Relaxed structures: Fm-3m Na2O(111) on P42/mnm TiO2(110)

6 cells of Na2O(111) on 4 of TiO2(110), with [1-21] along [1-10]; the film is strained by +2.1% and −3.0% in the plane and +0.5% along its normal. The learned potential PET-MAD placed the film on the substrate, for up to three pairs of terminations. DFT then relaxed up to 6 Å on each side of the interface, with the rest of the substrate held and the rest of the film rigid, and the same atoms of each slab alone.

The interface (72 Na, 132 O and 48 Ti atoms), relaxed in r2SCAN+rVV10:
252
Lattice="0 6.4877 0 -11.8296 0 0 0 0 51.2" pbc="T T F"
O -11.819 6.484 6.58
O -8.862 6.484 6.58
O -5.905 6.484 6.58
O -2.947 6.484 6.58
Ti -10.333 0.003 7.642
Ti -7.375 0.003 7.642
Ti -4.418 0.003 7.642
Ti -1.461 0.003 7.642
O -10.346 2.026 7.708
O -7.389 2.026 7.708
O -4.431 2.026 7.708
O -1.474 2.026 7.708
O -10.345 4.46 7.714
O -7.387 4.46 7.714
O -4.43 4.46 7.714
O -1.473 4.46 7.714
Ti -11.826 3.245 8.036
Ti -8.869 3.245 8.036
Ti -5.911 3.245 8.036
Ti -2.954 3.245 8.036
O -8.872 0.003 9.119
O -5.915 0.003 9.119
O -2.957 0.003 9.119
O 0 0.003 9.119
O -8.872 3.242 9.833
O -5.915 3.242 9.833
O -2.957 3.242 9.833
O 0 3.242 9.833
Ti -11.818 6.487 10.971
Ti -8.861 6.487 10.971
Ti -5.903 6.487 10.971
Ti -2.946 6.487 10.971
O -10.351 1.298 11.08
O -7.394 1.298 11.08
O -4.436 1.298 11.08
O -1.479 1.298 11.08
O -10.352 5.187 11.079
O -7.394 5.187 11.079
O -4.437 5.187 11.079
O -1.48 5.187 11.079
Ti -10.351 3.243 11.191
Ti -7.394 3.243 11.191
Ti -4.437 3.243 11.191
Ti -1.479 3.243 11.191
O -8.872 3.244 12.367
O -5.915 3.244 12.367
O -2.957 3.244 12.367
O 0 3.244 12.367
O -8.872 0 13.071
O -5.915 0 13.071
O -2.957 0 13.071
O 0 0 13.071
Ti -10.351 0 14.341
Ti -7.394 0 14.341
Ti -4.436 0 14.341
Ti -1.479 0 14.341
O -10.351 1.974 14.341
O -7.394 1.974 14.341
O -4.436 1.974 14.341
O -1.479 1.974 14.341
Ti -8.872 3.244 14.341
Ti -5.915 3.244 14.341
Ti -2.957 3.244 14.341
Ti 0 3.244 14.341
O -10.351 4.514 14.341
O -7.394 4.514 14.341
O -4.436 4.514 14.341
O -1.479 4.514 14.341
O -8.872 0 15.611
O -5.915 0 15.611
O -2.957 0 15.611
O 0 0 15.611
O -8.872 3.244 16.315
O -5.915 3.244 16.315
O -2.957 3.244 16.315
O 0 3.244 16.315
Ti -8.872 0 17.585
Ti -5.915 0 17.585
Ti -2.957 0 17.585
Ti 0 0 17.585
O -10.351 1.27 17.585
O -7.394 1.27 17.585
O -4.436 1.27 17.585
O -1.479 1.27 17.585
Ti -10.351 3.244 17.585
Ti -7.394 3.244 17.585
Ti -4.436 3.244 17.585
Ti -1.479 3.244 17.585
O -10.351 5.218 17.585
O -7.394 5.218 17.585
O -4.436 5.218 17.585
O -1.479 5.218 17.585
O -8.872 3.244 18.855
O -5.915 3.244 18.855
O -2.957 3.244 18.855
O 0 3.244 18.855
O -8.872 0 19.559
O -5.915 0 19.559
O -2.957 0 19.559
O 0 0 19.559
Ti -10.345 6.477 20.746
Ti -1.484 6.482 20.746
O -10.352 1.948 20.848
O -1.478 1.948 20.848
O -7.393 1.952 20.841
O -4.435 1.952 20.841
O -10.345 4.531 20.821
O -7.387 4.535 20.838
O -4.442 4.536 20.839
O -1.486 4.532 20.821
Ti -7.387 6.476 20.762
Ti -4.441 6.481 20.763
Ti -8.872 3.236 20.89
Ti -5.916 3.234 20.9
Ti -2.959 3.243 20.89
Ti -0.001 3.243 20.881
O 0 6.444 22.118
O -8.87 6.474 22.133
O -2.959 6.476 22.134
O -5.915 0.019 22.151
O -5.915 3.246 22.809
O -8.861 3.267 22.793
O -2.968 3.265 22.794
O 0 3.289 22.777
Ti -8.88 0.01 23.928
Ti -2.95 0.013 23.93
Ti 0 6.444 23.906
Ti -5.915 0.069 23.956
O -10.373 1.222 24.206
O -1.455 1.222 24.21
Ti -10.354 3.218 24.183
Ti -1.476 3.22 24.184
Ti -7.397 3.297 24.216
Ti -4.433 3.3 24.216
O -7.419 1.239 24.297
O -4.412 1.239 24.299
O -10.34 5.27 24.316
O -7.382 5.288 24.296
O -4.447 5.288 24.295
O -1.491 5.27 24.315
O -8.889 3.232 25.319
O -5.915 3.234 25.338
O -2.941 3.232 25.321
O 0.001 3.222 25.292
Na -7.872 1.749 27
Na -3.997 1.751 26.995
Na -0.022 1.706 27.081
Na -9.874 4.755 27.053
Na -5.935 4.779 27.121
Na -1.995 4.756 27.056
O -9.876 0.509 27.929
O -5.935 0.521 27.916
O -1.995 0.51 27.928
O -7.89 3.776 28.165
O -3.979 3.777 28.164
O -0.021 3.759 28.174
Na -7.914 5.982 28.713
Na -3.956 5.984 28.712
Na -0.019 5.954 28.729
Na -9.858 2.687 28.815
Na -5.934 2.685 28.816
Na -2.014 2.688 28.815
Na -9.878 0.478 30.355
Na -5.935 0.477 30.35
Na -1.992 0.478 30.354
Na -0.021 3.74 30.432
Na -7.903 3.755 30.428
Na -3.968 3.756 30.428
O -9.876 2.649 31.216
O -5.935 2.65 31.216
O -1.995 2.649 31.215
O -7.906 5.923 31.19
O -3.965 5.923 31.19
O -0.021 5.918 31.189
Na -7.906 1.588 31.986
Na -3.965 1.588 31.986
Na -0.021 1.584 31.987
Na -9.879 4.842 31.985
Na -5.935 4.844 31.987
Na -1.993 4.842 31.985
Na -9.879 2.63 33.578
Na -5.936 2.63 33.578
Na -1.992 2.63 33.578
Na -7.907 5.874 33.578
Na -3.964 5.874 33.578
Na -0.021 5.874 33.578
O -7.907 1.558 34.374
O -3.964 1.558 34.374
O -0.021 1.558 34.374
O -9.879 4.802 34.374
O -5.935 4.802 34.374
O -1.992 4.802 34.374
Na -9.879 0.486 35.17
Na -5.936 0.486 35.17
Na -1.992 0.486 35.17
Na -7.907 3.73 35.17
Na -3.964 3.73 35.17
Na -0.021 3.73 35.17
Na -7.907 1.548 36.747
Na -3.964 1.548 36.747
Na -0.021 1.548 36.747
Na -9.879 4.792 36.747
Na -5.936 4.792 36.747
Na -1.992 4.792 36.747
O -9.879 0.477 37.543
O -5.935 0.477 37.543
O -1.992 0.477 37.543
O -7.907 3.721 37.543
O -3.964 3.721 37.543
O -0.021 3.721 37.543
Na -9.879 2.649 38.34
Na -5.936 2.649 38.34
Na -1.992 2.649 38.34
Na -7.907 5.893 38.34
Na -3.964 5.893 38.34
Na -0.021 5.893 38.34
Na -9.879 0.467 39.916
Na -5.936 0.467 39.916
Na -1.992 0.467 39.916
Na -7.907 3.711 39.916
Na -3.964 3.711 39.916
Na -0.021 3.711 39.916
O -9.875 2.633 40.709
O -5.931 2.633 40.709
O -1.988 2.633 40.709
O -7.903 5.877 40.709
O -3.96 5.877 40.709
O -0.017 5.877 40.709
Na -7.907 1.557 41.498
Na -3.964 1.557 41.498
Na -0.021 1.557 41.498
Na -9.879 4.801 41.498
Na -5.936 4.801 41.498
Na -1.992 4.801 41.498
Na -9.873 2.597 43.07
Na -5.93 2.597 43.07
Na -1.987 2.597 43.07
Na -7.902 5.841 43.07
Na -3.959 5.841 43.07
Na -0.015 5.841 43.07
O -7.903 1.525 43.881
O -3.959 1.525 43.881
O -0.016 1.525 43.881
O -9.874 4.769 43.881
O -5.931 4.769 43.881
O -1.988 4.769 43.881
Na -9.874 0.432 44.714
Na -5.931 0.432 44.714
Na -1.987 0.432 44.714
Na -7.902 3.676 44.714
Na -3.959 3.676 44.714
Na -0.016 3.676 44.714

The strained slab of Fm-3m Na2O(111) alone (72 Na and 36 O atoms), relaxed in r2SCAN+rVV10:
108
Lattice="0 6.4877 0 -11.8296 0 0 0 0 30.72" pbc="T T F"
Na -7.91 1.629 6.601
Na -3.966 1.629 6.6
Na -0.023 1.629 6.601
Na -9.881 4.873 6.601
Na -5.938 4.874 6.6
Na -1.995 4.873 6.6
O -9.881 0.541 7.423
O -5.938 0.541 7.423
O -1.995 0.541 7.423
O -7.909 3.785 7.423
O -3.966 3.785 7.422
O -0.023 3.785 7.423
Na -9.881 2.713 8.219
Na -5.937 2.714 8.218
Na -1.994 2.713 8.218
Na -7.91 5.957 8.219
Na -3.967 5.957 8.219
Na -0.023 5.956 8.22
Na -9.881 0.504 9.799
Na -5.938 0.505 9.798
Na -1.995 0.504 9.798
Na -7.909 3.747 9.799
Na -3.965 3.748 9.798
Na -0.023 3.748 9.799
O -9.88 2.674 10.6
O -5.937 2.674 10.6
O -1.994 2.674 10.6
O -7.909 5.918 10.6
O -3.966 5.918 10.6
O -0.023 5.918 10.6
Na -7.908 1.6 11.397
Na -3.965 1.6 11.397
Na -0.023 1.6 11.397
Na -9.88 4.844 11.397
Na -5.937 4.844 11.397
Na -1.993 4.844 11.397
Na -9.88 2.635 12.975
Na -5.937 2.635 12.975
Na -1.993 2.635 12.975
Na -7.908 5.878 12.975
Na -3.965 5.878 12.975
Na -0.022 5.878 12.975
O -7.908 1.563 13.771
O -3.965 1.563 13.771
O -0.022 1.563 13.771
O -9.88 4.807 13.771
O -5.937 4.807 13.771
O -1.993 4.807 13.771
Na -9.88 0.491 14.567
Na -5.937 0.491 14.567
Na -1.993 0.491 14.567
Na -7.908 3.735 14.567
Na -3.965 3.735 14.567
Na -0.022 3.735 14.567
Na -7.908 1.553 16.144
Na -3.965 1.553 16.144
Na -0.022 1.553 16.144
Na -9.88 4.797 16.144
Na -5.937 4.797 16.144
Na -1.993 4.797 16.144
O -9.88 0.482 16.94
O -5.937 0.482 16.94
O -1.993 0.482 16.94
O -7.908 3.726 16.94
O -3.965 3.726 16.94
O -0.022 3.726 16.94
Na -9.88 2.654 17.736
Na -5.937 2.654 17.736
Na -1.993 2.654 17.736
Na -7.908 5.898 17.736
Na -3.965 5.898 17.736
Na -0.022 5.898 17.736
Na -9.88 0.472 19.313
Na -5.937 0.472 19.313
Na -1.993 0.472 19.313
Na -7.908 3.716 19.313
Na -3.965 3.716 19.313
Na -0.022 3.716 19.313
O -9.876 2.638 20.106
O -5.933 2.638 20.106
O -1.989 2.638 20.106
O -7.904 5.882 20.106
O -3.961 5.882 20.106
O -0.018 5.882 20.106
Na -7.908 1.562 20.895
Na -3.965 1.562 20.895
Na -0.022 1.562 20.895
Na -9.88 4.806 20.895
Na -5.937 4.806 20.895
Na -1.993 4.806 20.895
Na -9.875 2.602 22.467
Na -5.931 2.602 22.467
Na -1.988 2.602 22.467
Na -7.903 5.846 22.467
Na -3.96 5.846 22.467
Na -0.017 5.846 22.467
O -7.904 1.53 23.278
O -3.961 1.53 23.278
O -0.017 1.53 23.278
O -9.875 4.774 23.278
O -5.932 4.774 23.278
O -1.989 4.774 23.278
Na -9.875 0.437 24.111
Na -5.932 0.437 24.111
Na -1.989 0.437 24.111
Na -7.903 3.681 24.111
Na -3.96 3.681 24.111
Na -0.017 3.681 24.111
